Relaxed point defects in BaGe4O9 (P321)

Each is one defect in a periodic cell, named by the atoms that it adds and removes. Nearby atoms may have rearranged, and its site needn't be the most stable one. Unless it was free, the lattice is the bulk crystal's, which may come from another functional.

Ti in place of one Ge atom (Ba6Ge23O54Ti), relaxed in r2SCAN:
84
Lattice="0 0 -9.5098 5.8247 -10.0887 0 -5.8247 -10.0887 0" pbc="T T T"
Ge 0 -13.455 -9.005
O -0.044 -8.262 -8.949
O 1.353 -5.999 -8.949
O -1.305 -5.921 -8.949
O -0.173 -18.603 -8.357
O 4.551 -11.032 -8.355
O -4.369 -10.727 -8.359
O 2.682 -9.008 -8.067
O -3.312 -7.906 -8.07
O 0.63 -3.268 -8.069
O -0.103 -15.003 -7.934
O 1.392 -12.774 -7.928
O -1.285 -12.591 -7.929
Ge 1.009 -8.591 -7.584
Ge -2.115 -6.667 -7.583
Ge 1.109 -4.925 -7.585
Ge 1.034 -18.337 -7.102
O 2.83 -15.271 -7.129
O -2.992 -14.992 -7.126
Ge -4.75 -11.903 -7.105
O 0.163 -10.093 -7.124
Ge 3.719 -10.119 -7.1
Ge 1.104 -15.235 -6.673
Ge -2.098 -13.516 -6.67
Ge 0.993 -11.608 -6.67
O -1.29 -7.591 -6.334
O 1.394 -7.413 -6.335
O -0.101 -5.181 -6.333
O 0.623 -16.877 -6.143
O -3.28 -12.278 -6.143
O 2.657 -11.204 -6.142
O -4.414 -9.466 -5.88
O 4.582 -9.181 -5.878
O -0.166 -1.531 -5.881
O -1.289 -14.276 -5.315
O 1.357 -14.155 -5.316
O -0.067 -11.925 -5.311
Ge 0.002 -6.73 -5.269
Ba -1.965 -10.088 -4.756
Ba 3.896 -6.748 -4.757
Ba -1.925 -3.346 -4.757
Ge 0.002 -0.001 -4.761
Ge 0 -13.454 -4.239
O -0.066 -8.257 -4.196
O 1.359 -6.025 -4.195
O -1.287 -5.906 -4.196
O -0.159 -18.645 -3.647
O 4.577 -10.996 -3.648
O -4.415 -10.719 -3.648
O 2.658 -8.979 -3.369
O -3.276 -7.902 -3.371
O 0.621 -3.303 -3.372
O -0.101 -15.005 -3.179
O 1.392 -12.77 -3.173
O -1.291 -12.592 -3.175
Ge 0.996 -8.575 -2.839
Ge -2.096 -6.665 -2.84
Ge 1.102 -4.943 -2.841
O 0.164 -10.087 -2.379
Ge 3.722 -10.067 -2.414
Ge -4.75 -8.28 -2.415
O -2.991 -5.188 -2.387
O 2.827 -4.907 -2.381
Ge 1.029 -1.837 -2.416
Ge 1.11 -15.259 -1.928
Ge -2.122 -13.511 -1.925
Ge 1.01 -11.591 -1.924
O -1.288 -7.59 -1.578
O 1.393 -7.412 -1.578
O -0.101 -5.181 -1.577
O 0.634 -16.917 -1.446
O -3.32 -12.271 -1.444
O 2.684 -11.172 -1.444
O -4.368 -9.465 -1.171
O 4.557 -9.142 -1.169
O -0.189 -1.571 -1.174
O -1.31 -14.256 -0.56
O 1.35 -14.184 -0.562
O -0.04 -11.917 -0.557
Ge 0.002 -6.728 -0.505
Ti -5.824 -10.088 -0.003
Ba -1.962 -10.089 -0.005
Ba 3.895 -6.747 -0.004
Ba -1.927 -3.346 -0.007

Ti in place of one Ge atom (Ba6Ge23O54Ti, charge +2), loosely relaxed in r2SCAN:
84
Lattice="0 0 -9.5098 5.8247 -10.0887 0 -5.8247 -10.0887 0" pbc="T T T"
Ge 0.162 -13.453 -9.1
O -0.044 -8.285 -8.894
O 1.4 -6.057 -8.884
O -1.244 -5.897 -8.878
O -0.201 -18.661 -8.521
O -4.41 -10.629 -8.505
O 4.698 -11.097 -8.341
O 0.618 -3.319 -8.209
O 2.659 -9.069 -8.075
O -3.304 -7.893 -8.133
O 1.365 -12.576 -8.038
O -0.275 -14.482 -7.56
O -2.034 -12.029 -7.632
Ge -2.14 -6.655 -7.576
Ge 1.076 -4.937 -7.577
Ge 1.017 -8.571 -7.534
Ge 0.923 -1.779 -7.375
Ge 1.007 -18.406 -7.262
O 2.722 -15.268 -7.174
Ge 3.73 -10.175 -7.167
O 2.755 -4.852 -6.978
O 0.201 -10.03 -6.887
Ge 1.06 -15.273 -6.574
Ti -1.849 -13.699 -6.579
O -3.106 -12.125 -6.611
Ge 1.015 -11.581 -6.63
O 0.377 -16.895 -6.47
O -1.314 -7.521 -6.29
O 1.398 -7.382 -6.296
O -0.091 -5.121 -6.282
O 2.707 -11.284 -6.156
O -4.392 -9.413 -5.95
O 4.627 -9.28 -5.955
O 0.045 -1.638 -5.867
O -0.203 -12.275 -5.546
Ge 0.01 -6.672 -5.226
O 1.32 -14.438 -5.071
O -1.388 -14.421 -5.016
Ba -1.926 -10.028 -4.883
Ge -5.753 -10.123 -4.828
Ba 3.806 -6.92 -4.832
Ba -1.87 -3.354 -4.756
O -0.081 -8.202 -4.154
O -1.268 -5.859 -4.151
Ge -0.01 -13.539 -4.106
O 1.383 -6.009 -4.12
O -0.123 -18.659 -3.745
O 4.628 -11.017 -3.713
O -4.345 -10.709 -3.704
O 2.651 -9.03 -3.374
O -3.217 -7.918 -3.385
O 1.406 -12.672 -3.28
O 0.674 -3.267 -3.306
O -1.253 -12.554 -3.109
O -0.162 -14.889 -2.822
Ge 1.011 -8.549 -2.827
Ge -2.043 -6.686 -2.823
Ge 1.157 -4.9 -2.775
Ge 3.745 -10.14 -2.466
Ge -4.718 -8.355 -2.509
Ge -4.725 -11.855 -2.4
O 0.141 -10.048 -2.375
O -2.958 -5.217 -2.325
O -2.965 -14.97 -2.219
Ge 1.01 -11.538 -1.997
Ge 1.177 -15.409 -1.832
Ge -2.075 -13.472 -1.83
O 0.66 -17.052 -1.461
O 2.691 -11.22 -1.482
O -1.272 -7.583 -1.524
O 1.425 -7.449 -1.52
O -0.057 -5.196 -1.527
O -3.272 -12.209 -1.414
O -4.412 -9.557 -1.261
O 4.546 -9.212 -1.198
O -0.175 -1.538 -1.186
O -0.022 -11.964 -0.622
Ge 0.031 -6.742 -0.457
O 1.392 -14.492 -0.335
O -1.401 -14.091 -0.286
Ba -1.992 -9.993 -0.155
Ba 3.839 -6.817 -0.182
Ge 5.814 -10.079 -0.119
Ba -1.849 -3.392 -0.134

Ti in place of one Ge atom (Ba6Ge23O54Ti, charge +4), loosely relaxed in r2SCAN:
84
Lattice="0 0 -9.5098 5.8247 -10.0887 0 -5.8247 -10.0887 0" pbc="T T T"
Ge 0.139 -13.544 -9.107
O -0.03 -8.251 -8.898
O -1.27 -5.866 -8.856
O 1.38 -6.037 -8.844
O -0.193 -18.661 -8.517
O -4.403 -10.619 -8.502
O 4.746 -11.152 -8.277
O 1.211 -12.399 -8.24
O 0.591 -3.319 -8.232
O 2.63 -9.115 -8.076
O -3.298 -7.876 -8.107
O -2.04 -12.079 -7.709
O -0.186 -14.516 -7.483
Ge 1.001 -8.558 -7.515
Ge -2.142 -6.635 -7.542
Ge 1.089 -4.9 -7.545
Ge 0.59 -1.712 -7.498
Ge 3.679 -10.215 -7.157
Ge -4.804 -8.335 -7.25
O 2.752 -15.27 -7.023
O 2.77 -4.863 -6.952
O 0.155 -10.003 -6.866
O -3.02 -12.189 -6.749
Ge 0.959 -11.568 -6.711
Ti -1.771 -13.783 -6.551
Ge 1.081 -15.343 -6.453
O 0.399 -16.962 -6.384
O -1.256 -7.521 -6.3
O 1.423 -7.393 -6.268
O 2.658 -11.379 -6.226
O -0.055 -5.108 -6.233
O -4.396 -9.484 -5.964
O 4.617 -9.364 -5.957
O 0.093 -1.709 -5.827
O -0.271 -12.356 -5.709
Ge 0.038 -6.675 -5.198
O -1.35 -14.506 -4.982
O 1.275 -14.523 -4.922
Ge -5.76 -10.196 -4.821
Ba -1.921 -10.031 -4.839
Ba 3.796 -6.987 -4.843
Ba -1.892 -3.38 -4.751
Ge -0.031 -13.452 -4.142
O -0.059 -8.215 -4.128
O 1.402 -6.027 -4.065
O -1.264 -5.869 -4.149
O -0.142 -18.726 -3.791
O 4.615 -11.064 -3.703
O -4.338 -10.683 -3.651
O 1.339 -12.389 -3.528
O -3.216 -7.896 -3.439
O -1.413 -12.509 -3.319
O 2.638 -9.055 -3.328
O 0.754 -3.272 -3.293
Ge 1.015 -8.524 -2.776
Ge -2.075 -6.662 -2.825
Ge 1.264 -4.886 -2.723
O -0.175 -14.507 -2.582
Ge -4.721 -8.343 -2.594
Ge 3.742 -10.173 -2.46
Ge -4.598 -11.902 -2.378
O 2.813 -15.28 -2.347
O -2.862 -14.93 -2.191
O 0.16 -9.973 -2.172
Ge 1.028 -11.506 -2.046
Ge 1.137 -15.39 -1.81
Ge -1.877 -13.442 -1.819
O 0.456 -16.996 -1.726
O 2.708 -11.301 -1.485
O -1.288 -7.522 -1.513
O 1.424 -7.375 -1.511
O -0.012 -5.143 -1.507
O -3.139 -12.191 -1.394
O -4.343 -9.402 -1.243
O 4.551 -9.243 -1.197
O -0.054 -1.504 -1.167
O -0.131 -12.259 -0.936
Ge 0.017 -6.688 -0.439
O 1.373 -14.66 -0.214
Ge -5.744 -9.995 -0.185
Ba -1.952 -9.96 -0.173
Ba 3.81 -6.809 -0.152
Ba -1.84 -3.413 -0.212
O -1.494 -14.099 -0.129

Ti in place of one Ge atom (Ba6Ge23O54Ti, charge +1, atomic moments summing to 0.9 μB), loosely relaxed in r2SCAN:
84
Lattice="0 0 -9.5098 5.8247 -10.0887 0 -5.8247 -10.0887 0" pbc="T T T"
Ge 0.076 -13.424 -9.031
O -0.092 -8.244 -8.9
O -1.317 -5.877 -8.89
O 1.35 -6.07 -8.809
O -0.199 -18.682 -8.469
O 4.548 -11.027 -8.456
O -4.413 -10.675 -8.382
O -1.393 -12.518 -8.271
O 1.399 -12.413 -8.261
O 2.621 -8.985 -8.054
O -3.3 -7.924 -8.096
O 0.667 -3.29 -8.071
Ge -2.146 -6.667 -7.562
O -0.167 -14.578 -7.54
Ge 0.966 -8.504 -7.527
Ge 1.132 -4.919 -7.501
Ge 3.723 -10.119 -7.196
Ge -4.804 -8.37 -7.214
O 2.751 -15.297 -7.068
Ge -4.67 -11.916 -7.144
O -2.976 -15.001 -7.028
O 0.149 -10 -6.951
Ge 1.028 -11.531 -6.786
Ti -1.86 -13.613 -6.638
Ge 1.068 -15.335 -6.503
O 0.445 -16.978 -6.346
O -3.132 -12.27 -6.306
O -1.277 -7.541 -6.308
O 2.684 -11.248 -6.216
O 1.388 -7.388 -6.237
O -0.054 -5.126 -6.217
O -4.397 -9.474 -5.897
O 4.597 -9.25 -5.945
O -0.072 -1.588 -5.89
O -0.209 -12.313 -5.79
Ge -0.015 -6.691 -5.182
O -1.311 -14.456 -5.107
O 1.333 -14.495 -4.988
Ba -1.966 -10.106 -4.824
Ba 3.78 -6.881 -4.843
Ba -1.878 -3.348 -4.772
Ge 0.011 -0.05 -4.802
Ge -0.02 -13.45 -4.248
O -1.344 -5.889 -4.156
O -0.105 -8.246 -4.134
O 1.339 -6.072 -4.029
O -0.194 -18.686 -3.719
O 4.562 -11.027 -3.707
O 1.366 -12.404 -3.58
O -4.402 -10.663 -3.616
O -1.351 -12.468 -3.381
O 2.624 -8.997 -3.313
O -3.286 -7.944 -3.332
O 0.726 -3.274 -3.314
Ge 0.983 -8.49 -2.777
Ge -2.136 -6.681 -2.818
O -0.184 -14.549 -2.684
Ge 1.234 -4.887 -2.728
Ge -4.799 -8.389 -2.468
Ge -4.641 -11.906 -2.37
Ge 3.729 -10.126 -2.449
O 2.773 -15.299 -2.32
O -2.854 -14.928 -2.324
O 0.165 -9.973 -2.184
Ge 1.023 -11.519 -2.106
Ge -1.85 -13.441 -1.941
Ge 1.097 -15.357 -1.768
O 0.457 -16.988 -1.602
O -3.13 -12.217 -1.465
O 2.687 -11.278 -1.515
O -1.27 -7.525 -1.545
O 1.414 -7.378 -1.486
O 0.004 -5.112 -1.471
O 4.58 -9.246 -1.186
O -4.406 -9.471 -1.134
O -0.073 -1.576 -1.142
O -0.127 -12.271 -0.998
Ge -0.001 -6.681 -0.439
O -1.474 -14.204 -0.292
O 1.336 -14.534 -0.241
Ba -1.971 -10.047 -0.119
Ba 3.799 -6.848 -0.112
Ba -1.861 -3.343 -0.049
Ge 0.001 -0.045 -0.045

Ti in place of one Ge atom (Ba6Ge23O54Ti, charge +3, atomic moments summing to 0.8 μB), loosely relaxed in r2SCAN:
84
Lattice="0 0 -9.5098 5.8247 -10.0887 0 -5.8247 -10.0887 0" pbc="T T T"
Ge 0.162 -13.535 -9.115
O -0.051 -8.259 -8.897
O -1.28 -5.876 -8.862
O 1.377 -6.038 -8.839
O -0.195 -18.658 -8.514
O -4.438 -10.628 -8.497
O 4.679 -11.17 -8.262
O 1.262 -12.458 -8.18
O 0.568 -3.316 -8.236
O 2.599 -9.118 -8.068
O -3.298 -7.886 -8.1
O -2 -12.097 -7.764
O -0.182 -14.542 -7.502
Ge 0.964 -8.554 -7.506
Ge -2.127 -6.654 -7.537
Ge 1.072 -4.898 -7.549
Ge 0.494 -1.701 -7.524
Ge -4.802 -8.35 -7.238
Ge 3.649 -10.199 -7.137
O 2.759 -15.291 -7.017
O 2.761 -4.831 -6.97
O 0.129 -10.025 -6.884
O -2.924 -12.163 -6.781
Ge 0.956 -11.575 -6.692
Ge 1.089 -15.351 -6.452
Ti -1.738 -13.813 -6.546
O 0.391 -16.964 -6.388
O -1.24 -7.539 -6.302
O 1.425 -7.407 -6.26
O 2.635 -11.34 -6.168
O -0.068 -5.109 -6.242
O 4.63 -9.351 -5.972
O -4.385 -9.465 -5.938
O 0.102 -1.71 -5.83
O -0.285 -12.364 -5.701
Ge 0.041 -6.67 -5.198
O -1.336 -14.536 -4.988
O 1.283 -14.501 -4.939
Ge -5.741 -10.185 -4.825
Ba -1.923 -10.015 -4.827
Ba 3.779 -6.994 -4.842
Ba -1.883 -3.382 -4.756
O -1.261 -5.858 -4.154
Ge -0.037 -13.455 -4.127
O -0.067 -8.208 -4.119
O 1.408 -6.022 -4.076
O -0.156 -18.724 -3.775
O 4.619 -11.055 -3.724
O -4.335 -10.686 -3.645
O 1.35 -12.411 -3.513
O -3.216 -7.881 -3.444
O -1.398 -12.507 -3.289
O 2.644 -9.049 -3.331
O 0.725 -3.278 -3.273
Ge 1.021 -8.51 -2.778
Ge -2.053 -6.659 -2.831
Ge 1.241 -4.905 -2.727
O -0.167 -14.526 -2.588
Ge -4.72 -8.334 -2.602
Ge 3.767 -10.161 -2.471
O 2.822 -15.281 -2.354
Ge -4.622 -11.9 -2.375
O -2.882 -14.939 -2.186
O 0.171 -9.973 -2.194
Ge 1.046 -11.5 -2.046
Ge 1.148 -15.39 -1.811
Ge -1.911 -13.448 -1.827
O 0.47 -16.996 -1.707
O 2.732 -11.291 -1.503
O -1.292 -7.533 -1.515
O 1.43 -7.383 -1.5
O -0.029 -5.16 -1.51
O -3.168 -12.201 -1.385
O -4.331 -9.382 -1.245
O 4.55 -9.22 -1.196
O -0.081 -1.476 -1.174
O -0.073 -12.207 -0.878
Ge 0.019 -6.698 -0.435
O 1.397 -14.65 -0.223
O -1.465 -14.088 -0.156
Ge -5.731 -9.97 -0.202
Ba -1.951 -9.949 -0.193
Ba 3.794 -6.799 -0.151
Ba -1.825 -3.432 -0.244

Ti in place of one Ge atom (Ba6Ge23O54Ti, charge -2), relaxed in r2SCAN:
84
Lattice="0 0 -9.5098 5.8247 -10.0887 0 -5.8247 -10.0887 0" pbc="T T T"
Ba -1.919 -16.851 -9.504
Ba 3.903 -13.403 -9.508
Ba -1.987 -10.085 -9.508
Ti 5.81 -10.078 -9.509
Ge 0.002 -13.451 -8.995
O 1.364 -6.012 -8.953
O -1.293 -5.89 -8.953
O -0.08 -8.25 -8.944
O -0.219 -18.572 -8.328
O 4.549 -11.045 -8.348
O -4.353 -10.651 -8.31
O 2.658 -9.015 -8.093
O -3.315 -7.895 -8.093
O 0.663 -3.25 -8.105
O -0.096 -15.002 -7.924
O 1.396 -12.749 -7.939
O -1.288 -12.588 -7.924
Ge 0.992 -8.588 -7.588
Ge -2.117 -6.655 -7.598
Ge 1.117 -4.911 -7.6
Ge 1.033 -18.354 -7.11
O 2.84 -15.247 -7.133
O -2.98 -15 -7.126
Ge -4.745 -11.882 -7.109
O 0.129 -10.085 -7.115
Ge 3.719 -10.101 -7.104
Ge 1.112 -15.24 -6.659
Ge -2.096 -13.515 -6.657
Ge 0.985 -11.595 -6.664
O -1.295 -7.574 -6.336
O 1.394 -7.415 -6.33
O -0.092 -5.156 -6.335
O 0.653 -16.883 -6.121
O -3.276 -12.273 -6.128
O 2.645 -11.181 -6.126
O -4.401 -9.456 -5.856
O 4.574 -9.168 -5.858
O -0.165 -1.531 -5.875
O -1.282 -14.293 -5.306
O 1.367 -14.138 -5.311
O -0.094 -11.928 -5.312
Ge 0.003 -6.713 -5.274
Ba 3.904 -13.409 -4.756
Ge -5.823 -10.085 -4.751
Ba -1.919 -16.849 -4.748
Ba -1.975 -10.086 -4.748
Ge -0.001 -13.454 -4.232
O -0.095 -8.239 -4.191
O 1.371 -6.029 -4.198
O -1.278 -5.876 -4.198
O -0.164 -18.636 -3.629
O 4.581 -11.005 -3.638
O -4.401 -10.711 -3.639
O 2.646 -8.99 -3.384
O -3.278 -7.888 -3.378
O 0.64 -3.291 -3.381
O -0.094 -15.012 -3.173
O 1.393 -12.758 -3.174
O -1.298 -12.594 -3.169
Ge 0.987 -8.577 -2.845
Ge -2.094 -6.652 -2.846
Ge 1.111 -4.934 -2.845
O 0.13 -10.083 -2.384
Ge 3.719 -10.067 -2.398
Ge -4.745 -8.282 -2.398
O -2.979 -5.164 -2.387
O 2.839 -4.92 -2.372
Ge 1.026 -1.822 -2.397
Ge 1.118 -15.252 -1.912
Ge -2.118 -13.512 -1.904
Ge 0.992 -11.584 -1.914
O -1.297 -7.582 -1.576
O 1.391 -7.418 -1.573
O -0.101 -5.171 -1.581
O 0.664 -16.913 -1.408
O -3.321 -12.278 -1.41
O 2.658 -11.156 -1.409
O -4.344 -9.488 -1.181
O 4.553 -9.112 -1.162
O -0.207 -1.584 -1.16
O -1.293 -14.281 -0.551
O 1.364 -14.159 -0.554
O -0.086 -11.921 -0.561
Ge 0.001 -6.72 -0.509

Ti in place of one Ge atom (Ba6Ge23O54Ti, charge -1, atomic moments summing to 0.9 μB), loosely relaxed in r2SCAN:
84
Lattice="0 0 -9.5098 5.8247 -10.0887 0 -5.8247 -10.0887 0" pbc="T T T"
Ba -1.909 -3.314 -9.508
Ge 0.002 -13.456 -9.001
O 1.357 -6 -8.954
O -1.302 -5.905 -8.953
O -0.066 -8.251 -8.95
O -0.237 -18.551 -8.294
O 4.528 -11.068 -8.307
O -4.314 -10.696 -8.313
O 2.659 -9.003 -8.066
O -3.327 -7.881 -8.068
O 0.656 -3.262 -8.073
O -0.092 -15.001 -7.926
O 1.384 -12.757 -7.925
O -1.292 -12.601 -7.929
Ge 0.992 -8.586 -7.589
Ge -2.121 -6.654 -7.594
Ge 1.117 -4.921 -7.593
Ge 1.008 -18.329 -7.105
O 2.837 -15.253 -7.129
O -2.986 -15.001 -7.124
Ge -4.74 -11.885 -7.11
O 0.141 -10.087 -7.121
Ge 3.716 -10.107 -7.09
Ge 1.113 -15.23 -6.663
Ge -2.098 -13.521 -6.664
Ge 0.983 -11.596 -6.66
O -1.299 -7.571 -6.335
O 1.384 -7.416 -6.333
O -0.089 -5.169 -6.336
O 0.649 -16.863 -6.112
O -3.281 -12.295 -6.129
O 2.628 -11.175 -6.109
O -4.416 -9.439 -5.865
O -0.147 -1.534 -5.87
O 4.557 -9.179 -5.833
O -1.284 -14.288 -5.312
O 1.364 -14.139 -5.314
O -0.09 -11.928 -5.312
Ge 0.002 -6.721 -5.273
Ge -5.82 -10.083 -4.759
Ba -1.975 -10.083 -4.768
Ba -1.918 -3.333 -4.765
Ba -1.917 -16.846 -4.741
Ge 0 -13.456 -4.237
O -0.085 -8.249 -4.195
O 1.368 -6.04 -4.198
O -1.278 -5.886 -4.2
O 4.566 -10.99 -3.663
O -4.406 -10.739 -3.682
O -0.133 -18.64 -3.64
O 2.636 -8.998 -3.386
O -3.274 -7.876 -3.395
O 0.656 -3.313 -3.409
O -0.086 -15.009 -3.178
O 1.388 -12.762 -3.176
O -1.294 -12.605 -3.173
Ge -2.095 -6.652 -2.85
Ge 1.115 -4.945 -2.852
Ge 0.986 -8.579 -2.846
O 0.146 -10.088 -2.383
Ge 3.721 -10.067 -2.413
Ge -4.721 -8.3 -2.399
O -2.983 -5.172 -2.393
O 2.839 -4.925 -2.383
Ge 1.025 -1.837 -2.425
Ge 1.12 -15.259 -1.92
Ge -2.116 -13.526 -1.918
Ge 0.997 -11.59 -1.923
O -1.294 -7.575 -1.584
O 1.384 -7.422 -1.579
O -0.089 -5.177 -1.588
O 0.665 -16.92 -1.442
O -3.319 -12.295 -1.449
O 2.666 -11.169 -1.444
O -4.285 -9.506 -1.225
O 4.55 -9.123 -1.2
O -0.219 -1.635 -1.217
O -1.299 -14.273 -0.556
O 1.357 -14.177 -0.559
O -0.055 -11.923 -0.559
Ge 0 -6.72 -0.51
Ba -1.907 -16.868 -0.002
Ba -1.988 -10.084 -0.008
Ti -0.004 -0.024 -0.003

Al in place of one Ge atom (AlBa6Ge23O54, charge +1), loosely relaxed in r2SCAN:
84
Lattice="0 0 -9.5098 5.8247 -10.0887 0 -5.8247 -10.0887 0" pbc="T T T"
Al -0.087 -13.324 -9.065
O -0.105 -8.303 -8.85
O 1.378 -6.08 -8.85
O -1.169 -5.847 -8.721
O 0.389 -15.197 -8.571
O 4.614 -11.006 -8.494
O -4.365 -10.735 -8.472
O -0.212 -18.671 -8.383
O -1.673 -12.954 -8.381
O 2.669 -8.965 -8.059
O -3.341 -7.767 -8.095
O 0.643 -3.352 -8.035
O 0.968 -13.052 -7.542
Ge 0.997 -8.617 -7.525
Ge -2.182 -6.558 -7.47
Ge 1.023 -5.034 -7.483
Ge 0.976 -18.155 -7.168
Ge -4.714 -11.912 -7.215
Ge 3.825 -10.067 -7.225
O 2.825 -15.11 -7.111
O 0.22 -10.161 -7.018
Ge -2.181 -13.558 -6.838
O 2.709 -4.975 -6.847
Ge 1.066 -14.888 -6.725
Ge 1.098 -11.618 -6.492
O 0.432 -16.607 -6.42
O 2.837 -11.34 -6.389
O -3.193 -12.21 -6.257
O 1.267 -7.41 -6.276
O -1.457 -7.49 -6.156
O -0.132 -5.155 -6.159
O -0.074 -1.443 -5.975
O -0.807 -14.252 -5.927
O -4.434 -9.225 -5.885
O 4.554 -9.157 -5.9
O 1.552 -14.138 -5.157
Ge -0.088 -6.725 -5.124
O 0.262 -11.823 -4.963
Ba 3.875 -6.729 -4.851
Ge -5.776 -10.021 -4.825
Ba -1.983 -10.034 -4.792
Ba -1.751 -3.343 -4.848
Ge 0.04 -13.553 -4.295
O -0.118 -8.282 -4.116
O 1.337 -6.089 -4.062
O -1.277 -5.839 -3.942
O 4.646 -10.988 -3.751
O -1.611 -12.941 -3.685
O -4.368 -10.695 -3.729
O -0.238 -18.657 -3.615
O -0.176 -15.194 -3.446
O 2.683 -8.938 -3.34
O -3.382 -7.771 -3.28
O 0.693 -3.318 -3.307
Ge 1.009 -8.589 -2.817
O 1.017 -13.129 -2.673
Ge 1.036 -4.985 -2.732
Ge -2.259 -6.531 -2.649
Ge -4.692 -11.878 -2.462
Ge 3.836 -10.043 -2.51
Ge 0.953 -18.242 -2.365
O 0.211 -10.147 -2.372
O 2.618 -15.177 -2.164
Ge -2.133 -13.578 -2.134
O 2.723 -4.97 -2.103
Ge 0.788 -15.085 -1.919
Ge 1.1 -11.569 -1.807
O 2.843 -11.326 -1.702
O -3.128 -12.194 -1.587
O 0.39 -16.808 -1.459
O 1.309 -7.471 -1.495
O -1.437 -7.494 -1.405
O -0.13 -5.167 -1.43
O -0.054 -1.522 -1.187
O -0.841 -14.174 -1.06
O -4.424 -9.363 -1.147
O 4.568 -9.199 -1.144
Ge -0.041 -6.755 -0.392
O 0.339 -11.77 -0.262
O 1.309 -14.588 -0.06
Ge -5.781 -10.078 -0.053
Ba -1.977 -10.048 -0.059
Ba 3.822 -6.811 -0.102
Ba -1.813 -3.375 -0.079

Al in place of one Ge atom (AlBa6Ge23O54, charge +3), loosely relaxed in r2SCAN:
84
Lattice="0 0 -9.5098 5.8247 -10.0887 0 -5.8247 -10.0887 0" pbc="T T T"
Ge 0.072 -13.418 -9.03
O -0.15 -8.216 -8.761
O -1.256 -5.817 -8.792
O -1.745 -12.898 -8.609
O 1.409 -6.163 -8.613
O -0.201 -18.697 -8.529
O 4.568 -11.055 -8.512
O 1.127 -12.12 -8.448
O -4.399 -10.622 -8.416
O -3.268 -7.873 -8.081
O 2.592 -9.032 -8.042
O 0.847 -3.324 -8.035
Ge -2.106 -6.639 -7.507
O -0.18 -14.413 -7.447
Ge 0.995 -8.455 -7.45
Ge 1.337 -4.915 -7.355
Ge -4.802 -8.378 -7.289
Ge -4.522 -11.896 -7.184
Ge 3.727 -10.175 -7.247
O 2.757 -15.245 -7.056
O -2.79 -14.962 -6.855
Ge 1.005 -11.471 -6.803
O 0.177 -9.93 -6.772
Al -1.836 -13.473 -6.69
Ge 1.069 -15.368 -6.585
O 0.349 -16.954 -6.517
O -2.889 -12.052 -6.504
O 2.711 -11.424 -6.359
O -1.299 -7.448 -6.179
O 1.42 -7.428 -6.095
O 0.1 -5.099 -6.095
O 4.558 -9.317 -5.966
O -0.221 -12.414 -5.903
O -4.408 -9.39 -5.912
O 0.067 -1.599 -5.92
Ge 0.034 -6.665 -5.077
O 1.2 -14.672 -4.959
Ba -2.009 -9.948 -4.915
Ba 3.793 -6.918 -4.862
Ba -1.699 -3.355 -4.886
Ge 0.029 -0.055 -4.854
O -1.687 -14.017 -4.775
Ge 0.089 -13.439 -4.334
O -0.16 -8.207 -4.001
O -1.243 -5.803 -4.016
O 1.416 -6.156 -3.875
O -0.197 -18.696 -3.767
O -1.759 -12.839 -3.807
O 1.16 -12.192 -3.671
O 4.588 -11.06 -3.744
O -4.378 -10.638 -3.669
O 2.579 -9.045 -3.297
O -3.275 -7.866 -3.319
O 0.863 -3.322 -3.302
O -0.196 -14.424 -2.699
Ge 0.985 -8.466 -2.695
Ge -2.107 -6.642 -2.748
Ge 1.291 -4.923 -2.629
Ge 3.721 -10.176 -2.497
Ge -4.807 -8.363 -2.521
Ge -4.573 -11.889 -2.44
O 2.755 -15.25 -2.281
O -2.788 -14.982 -2.158
Ge 1.002 -11.485 -2.06
O 0.164 -9.949 -2.033
Ge -1.837 -13.474 -1.942
Ge 1.07 -15.358 -1.804
O 0.352 -16.946 -1.725
O -2.938 -12.077 -1.676
O 2.701 -11.418 -1.595
O -1.28 -7.449 -1.431
O 1.426 -7.42 -1.355
O 0.12 -5.083 -1.323
O -0.26 -12.414 -1.157
O -4.412 -9.414 -1.171
O 4.557 -9.319 -1.217
O 0.053 -1.614 -1.157
Ge 0.044 -6.666 -0.314
O 1.203 -14.602 -0.213
O -1.71 -14.083 -0.072
Ba -2.012 -9.939 -0.117
Ba 3.79 -6.942 -0.056
Ba -1.708 -3.358 -0.092
Ge 0.019 -0.06 -0.093
